Relaxed crystal structures

Sc4AuS2 (Cmcm), relaxed in r2SCAN:
{"group": "Cmcm", "cell": {"a": 3.63, "b": 12.026, "c": 12.653}, "sites": [["Sc", "4a", 0, 0, 0], ["Sc", "4c", 0, 0.4348, 0.25], ["Sc", "8f", 0, 0.2739, 0.6221], ["Au", "4c", 0, 0.1095, 0.25], ["S", "8f", 0, 0.3633, 0.0594]]}

BaAu2S2 (I41/amd), relaxed in r2SCANh:
{"group": "I4_1/amd", "origin": 2, "cell": {"a": 6.502, "c": 12.818}, "sites": [["Ba", "4a", 0, 0.75, 0.125], ["Au", "8d", 0, 0, 0.5], ["S", "8e", 0, 0.25, 0.1222]]}

RbMgAuS2 (Cmme), relaxed in r2SCAN:
{"group": "Cmme", "cell": {"a": 6.367, "b": 13.875, "c": 5.85}, "sites": [["Rb", "4g", 0, 0.25, 0.2776], ["Mg", "4a", 0.25, 0, 0], ["Au", "4d", 0, 0, 0.5], ["S", "8m", 0, 0.1092, 0.8017]]}

BaLaAuS3 (Cmcm), relaxed in r2SCAN:
{"group": "Cmcm", "cell": {"a": 4.227, "b": 13.769, "c": 10.759}, "sites": [["Ba", "4c", 0, 0.2529, 0.25], ["La", "4a", 0, 0, 0], ["Au", "4c", 0, 0.5338, 0.25], ["S", "4c", 0, 0.9214, 0.25], ["S", "8f", 0, 0.3607, 0.5618]]}

BaLaAuS3 (Pnma), relaxed in r2SCAN:
{"group": "Pnma", "cell": {"a": 8.376, "b": 4.19, "c": 20.777}, "sites": [["Ba", "4c", 0.3433, 0.75, 0.141], ["La", "4c", 0.8671, 0.75, 0.0789], ["Au", "4c", 0.0907, 0.25, 0.2625], ["S", "4c", 0.0646, 0.25, 0.1523], ["S", "4c", 0.6244, 0.25, 0.127], ["S", "4c", 0.8258, 0.25, 0.9872]]}
